Relaxed crystal structures

Mg4V2O9 (P-3c1), relaxed in r2SCAN:
{"group": "P-3c1", "cell": {"a": 5.027, "c": 13.582}, "sites": [["Mg", "4d", "1/3", "2/3", 0.0201], ["Mg", "4d", "1/3", "2/3", 0.3073], ["V", "4c", 0, 0, 0.1448], ["O", "6f", 0.2824, 0, 0.25], ["O", "12g", 0.0303, 0.3304, 0.9133]]}

Ba4V2O8Te (I-42d), relaxed in r2SCAN:
{"group": "I-42d", "cell": {"a": 10.853, "c": 11.307}, "sites": [["Ba", "16e", 0.0625, 0.8125, 0.327], ["V", "8d", 0.6311, 0.25, 0.125], ["Te", "4a", 0, 0, 0], ["O", "16e", 0.4547, 0.8597, 0.0558], ["O", "16e", 0.2833, 0.675, 0.02]]}

Ba4V2O8Te (Cc), relaxed in r2SCAN:
{"group": "Cc", "cell": {"a": 11.016, "b": 15.276, "c": 9.732, "beta": 128.71}, "sites": [["Ba", "4a", 0.452, 0.8179, 0.25], ["Ba", "4a", 0.2538, 0.9451, 0.7535], ["Ba", "4a", 0.8076, -0.0093, 0.6825], ["Ba", "4a", 0.6535, 0.2329, 0.4323], ["Te", "4a", 0.0429, 0.8565, 0.0668], ["V", "4a", 0.4804, 0.9399, 0.6366], ["V", "4a", 0.8401, 0.8204, 0.4052], ["O", "4a", 0.3603, 0.0259, 0.5915], ["O", "4a", 0.6596, 0.9487, 0.8362], ["O", "4a", 0.3945, 0.8484, 0.6424], ["O", "4a", 0.5014, 0.9402, 0.4763], ["O", "4a", 0.6869, 0.8542, 0.1979], ["O", "4a", 0.8717, 0.7112, 0.4108], ["O", "4a", 1.0024, 0.8758, 0.4644], ["O", "4a", 0.7989, 0.8379, 0.5454]]}

Tl4Ba3V2O8TeBr2 (P-3m1), relaxed in r2SCAN:
{"group": "P-3m1", "cell": {"a": 5.726, "c": 16.842}, "sites": [["Ba", "1a", 0, 0, 0], ["Ba", "2d", "2/3", "1/3", 0.1546], ["V", "2d", "1/3", "2/3", 0.0966], ["O", "2d", "1/3", "2/3", 0.9947], ["O", "6i", 0.172, 0.828, 0.1315], ["Tl", "2c", 0, 0, 0.2973], ["Br", "2d", "2/3", "1/3", 0.3461], ["Tl", "2d", "1/3", "2/3", 0.4428], ["Te", "1b", 0, 0, 0.5]]}

Ba4V2O8Te (R-3m), relaxed in r2SCAN:
{"group": "R-3m", "cell": {"a": 5.792, "c": 64.424}, "sites": [["Ba", "6c", 0, 0, 0.0951], ["Ba", "6c", 0, 0, 0.3466], ["Ba", "6c", 0, 0, 0.7226], ["Ba", "6c", 0, 0, 0.7999], ["V", "6c", 0, 0, 0.0299], ["V", "6c", 0, 0, 0.4144], ["Te", "6c", 0, 0, 0.1459], ["O", "6c", 0, 0, 0.0562], ["O", "6c", 0, 0, 0.3879], ["O", "18h", 0.8382, 0.1618, 0.0214], ["O", "18h", 0.494, 0.506, 0.0902]]}

Ba4V2O8Te (C2/m), relaxed in r2SCAN:
{"group": "C2/m", "cell": {"a": 10.198, "b": 5.734, "c": 21.583, "beta": 97.32}, "sites": [["Ba", "4i", 0.0925, 0, 0.2831], ["Ba", "4i", 0.1904, 0, 0.5994], ["Ba", "4i", 0.2632, 0, 0.8326], ["Ba", "4i", 0.3452, 0, 0.0404], ["V", "4i", 0.0232, 0, 0.0892], ["V", "4i", 0.4042, 0, 0.2434], ["O", "4i", 0.0181, 0, 0.1674], ["O", "4i", 0.1404, 0, 0.9423], ["O", "4i", 0.3446, 0, 0.1653], ["O", "4i", 0.4267, 0, 0.7426], ["O", "8j", 0.1, 0.2459, 0.067], ["O", "8j", 0.1557, 0.2568, 0.7236], ["Te", "4i", 0.1469, 0, 0.4363]]}

KBa7V4O16TeI (Cm), relaxed in r2SCAN:
{"group": "Cm", "cell": {"a": 10.133, "b": 5.74, "c": 21.792, "beta": 97.7}, "sites": [["Ba", "2a", 0.0924, 0, 0.2803], ["Ba", "2a", 0.9075, 0, 0.7152], ["K", "2a", 0.1916, 0, 0.6004], ["Ba", "2a", 0.8033, 0, 0.3894], ["Ba", "2a", 0.2635, 0, 0.832], ["Ba", "2a", 0.734, 0, 0.1647], ["Ba", "2a", 0.3417, 0, 0.0381], ["Ba", "2a", 0.6504, 0, 0.9586], ["V", "2a", 0.0212, 0, 0.088], ["V", "2a", 0.9714, 0, 0.9093], ["V", "2a", 0.4048, 0, 0.2414], ["V", "2a", 0.5931, 0, 0.7599], ["O", "2a", 0.0181, 0, 0.1657], ["O", "2a", 0.9676, 0, 0.8311], ["O", "2a", 0.1369, 0, 0.9396], ["O", "2a", 0.8564, 0, 0.057], ["O", "2a", 0.3485, 0, 0.1637], ["O", "2a", 0.6444, 0, 0.8383], ["O", "2a", 0.4235, 0, 0.7418], ["O", "2a", 0.5751, 0, 0.2573], ["O", "4b", 0.0984, 0.2452, 0.0659], ["O", "4b", 0.8967, 0.2451, 0.9332], ["O", "4b", 0.1562, 0.2581, 0.7286], ["O", "4b", 0.843, 0.2569, 0.2735], ["Te", "2a", 0.1439, 0, 0.4324], ["I", "2a", 0.8503, 0, 0.5593]]}

Tl4BaV2O8 (R-3m), relaxed in r2SCAN:
{"group": "R-3m", "cell": {"a": 5.866, "c": 28.549}, "sites": [["Ba", "3a", 0, 0, 0], ["V", "6c", 0, 0, 0.7204], ["O", "6c", 0, 0, 0.6608], ["Tl", "6c", 0, 0, 0.4231], ["Tl", "6c", 0, 0, 0.1351], ["O", "18h", 0.8262, 0.1738, 0.0736]]}

KBa7V4O16TeI (P1), relaxed in r2SCAN:
{"group": "P1", "cell": {"a": 9.429, "b": 9.503, "c": 9.795, "alpha": 112.31, "beta": 111.98, "gamma": 107.6}, "sites": [["K", "1a", 0.6288, 0.2659, 0.2449], ["Ba", "1a", 0.2883, 0.6472, 0.7548], ["Ba", "1a", 0.3262, 0.2057, 0.7682], ["Ba", "1a", 0.2056, 0.3073, 0.2458], ["Ba", "1a", 0.8104, 0.778, 0.6792], ["Ba", "1a", 0.802, 0.8168, 0.1793], ["Ba", "1a", 0.4086, 0.8799, 0.4323], ["Ba", "1a", 0.8829, 0.4219, 0.9443], ["Te", "1a", 0.1733, 0.8877, 0.0667], ["I", "1a", 0.9102, 0.1972, 0.5766], ["V", "1a", 0.5335, 0.4113, 0.6331], ["V", "1a", 0.4238, 0.5492, 0.1399], ["V", "1a", 0.0179, 0.6626, 0.4073], ["V", "1a", 0.6674, 0.0197, 0.9039], ["O", "1a", 0.3247, 0.3734, 0.5837], ["O", "1a", 0.3918, 0.3466, 0.0952], ["O", "1a", 0.7, 0.6002, 0.8368], ["O", "1a", 0.6089, 0.7266, 0.3436], ["O", "1a", 0.549, 0.2387, 0.6403], ["O", "1a", 0.2413, 0.5471, 0.1379], ["O", "1a", 0.5573, 0.4373, 0.4792], ["O", "1a", 0.4416, 0.5644, 0.9768], ["O", "1a", 0.8305, 0.5534, 0.2001], ["O", "1a", 0.5406, 0.8279, 0.6958], ["O", "1a", 0.1559, 0.5829, 0.3993], ["O", "1a", 0.5898, 0.1587, 0.9032], ["O", "1a", 0.1266, 0.8821, 0.475], ["O", "1a", 0.8816, 0.1223, 0.9549], ["O", "1a", 0.9746, 0.6429, 0.5549], ["O", "1a", 0.6469, 0.9613, 0.043]]}

KSr7V4O16TeI (Cm), relaxed in r2SCAN:
{"group": "Cm", "cell": {"a": 9.808, "b": 5.548, "c": 20.742, "beta": 97.89}, "sites": [["Sr", "2a", 0.0924, 0, 0.2803], ["Sr", "2a", 0.9, 0, 0.7186], ["K", "2a", 0.1929, 0, 0.612], ["Sr", "2a", 0.8024, 0, 0.3845], ["Sr", "2a", 0.252, 0, 0.8355], ["Sr", "2a", 0.7331, 0, 0.1648], ["Sr", "2a", 0.3369, 0, 0.038], ["Sr", "2a", 0.6426, 0, 0.9632], ["V", "2a", 0.0122, 0, 0.09], ["V", "2a", 0.9694, 0, 0.9113], ["V", "2a", 0.3994, 0, 0.2403], ["V", "2a", 0.5882, 0, 0.7647], ["O", "2a", -0.0004, 0, 0.1707], ["O", "2a", 0.9764, 0, 0.8301], ["O", "2a", 0.139, 0, 0.9454], ["O", "2a", 0.8431, 0, 0.0556], ["O", "2a", 0.3306, 0, 0.1596], ["O", "2a", 0.6517, 0, 0.8463], ["O", "2a", 0.4125, 0, 0.7483], ["O", "2a", 0.5755, 0, 0.2539], ["O", "4b", 0.0911, 0.255, 0.068], ["O", "4b", 0.8933, 0.2553, 0.9352], ["O", "4b", 0.1517, 0.2527, 0.7304], ["O", "4b", 0.8373, 0.2519, 0.2757], ["Te", "2a", 0.1421, 0, 0.4301], ["I", "2a", 0.8503, 0, 0.5636]]}

KSr7V4O16TeI (P1), relaxed in HSEsol:
{"group": "P1", "cell": {"a": 5.535, "b": 5.529, "c": 20.451, "alpha": 96.55, "beta": 90.24, "gamma": 118.38}, "sites": [["K", "1a", 0.0011, -0.0032, -0.002], ["Sr", "1a", 0.0692, 0.1176, 0.2252], ["Sr", "1a", 0.1374, 0.2855, 0.4268], ["Sr", "1a", 0.456, 0.9111, 0.3534], ["Sr", "1a", 0.5294, 0.0881, 0.5544], ["Sr", "1a", 0.6043, 0.2236, 0.7751], ["Sr", "1a", 0.7072, 0.4203, 0.1077], ["Sr", "1a", 0.8985, 0.7987, 0.6701], ["V", "1a", 0.2117, 0.4193, 0.6303], ["V", "1a", 0.3881, 0.791, 0.1544], ["V", "1a", 0.7735, 0.5495, 0.3012], ["V", "1a", 0.8209, 0.6485, 0.4793], ["O", "1a", 0.149, 0.7604, 0.4577], ["O", "1a", 0.166, 0.8635, 0.1158], ["O", "1a", 0.1764, 0.2838, 0.5502], ["O", "1a", 0.2782, 0.4456, 0.1401], ["O", "1a", 0.3495, 0.7689, 0.6424], ["O", "1a", 0.417, 0.3252, 0.6697], ["O", "1a", 0.4114, 0.9147, 0.2352], ["O", "1a", 0.4462, 0.4391, 0.3237], ["O", "1a", 0.6167, 0.3162, 0.4449], ["O", "1a", 0.6948, 0.8568, 0.4592], ["O", "1a", 0.702, 0.9668, 0.1249], ["O", "1a", 0.789, 0.5693, 0.2204], ["O", "1a", 0.8054, 0.6187, 0.5597], ["O", "1a", 0.897, 0.2701, 0.6615], ["O", "1a", 0.903, 0.347, 0.3238], ["O", "1a", 0.9731, 0.883, 0.3358], ["Te", "1a", 0.9535, 0.903, 0.8205], ["I", "1a", 0.6473, 0.312, 0.9515]]}

KSr7V4O16TeBr (P1), relaxed in r2SCAN:
{"group": "P1", "cell": {"a": 5.565, "b": 5.581, "c": 20.405, "alpha": 96.67, "beta": 90.21, "gamma": 118.5}, "sites": [["K", "1a", 0.0009, 0.0041, 0.0002], ["Sr", "1a", 0.0673, 0.1181, 0.2267], ["Sr", "1a", 0.1379, 0.2868, 0.432], ["Sr", "1a", 0.4551, 0.9101, 0.3566], ["Sr", "1a", 0.533, 0.0896, 0.5612], ["Sr", "1a", 0.6087, 0.2351, 0.788], ["Sr", "1a", 0.706, 0.4176, 0.1072], ["Sr", "1a", 0.9003, 0.8038, 0.678], ["V", "1a", 0.2121, 0.4223, 0.6385], ["V", "1a", 0.3881, 0.7895, 0.1545], ["V", "1a", 0.7732, 0.5495, 0.3038], ["V", "1a", 0.821, 0.6493, 0.4848], ["O", "1a", 0.1514, 0.7643, 0.4631], ["O", "1a", 0.1688, 0.8692, 0.1162], ["O", "1a", 0.1686, 0.2809, 0.5572], ["O", "1a", 0.2695, 0.4418, 0.139], ["O", "1a", 0.3565, 0.7735, 0.6502], ["O", "1a", 0.4153, 0.3251, 0.6786], ["O", "1a", 0.417, 0.9131, 0.2368], ["O", "1a", 0.4441, 0.4354, 0.3269], ["O", "1a", 0.6188, 0.3149, 0.45], ["O", "1a", 0.6908, 0.8535, 0.4636], ["O", "1a", 0.703, 0.9609, 0.1239], ["O", "1a", 0.7872, 0.5662, 0.2217], ["O", "1a", 0.8036, 0.6214, 0.5666], ["O", "1a", 0.8976, 0.2801, 0.6713], ["O", "1a", 0.9072, 0.3513, 0.3274], ["O", "1a", 0.9716, 0.8851, 0.3388], ["Te", "1a", 0.9557, 0.9126, 0.8301], ["Br", "1a", 0.6511, 0.3244, 0.9609]]}
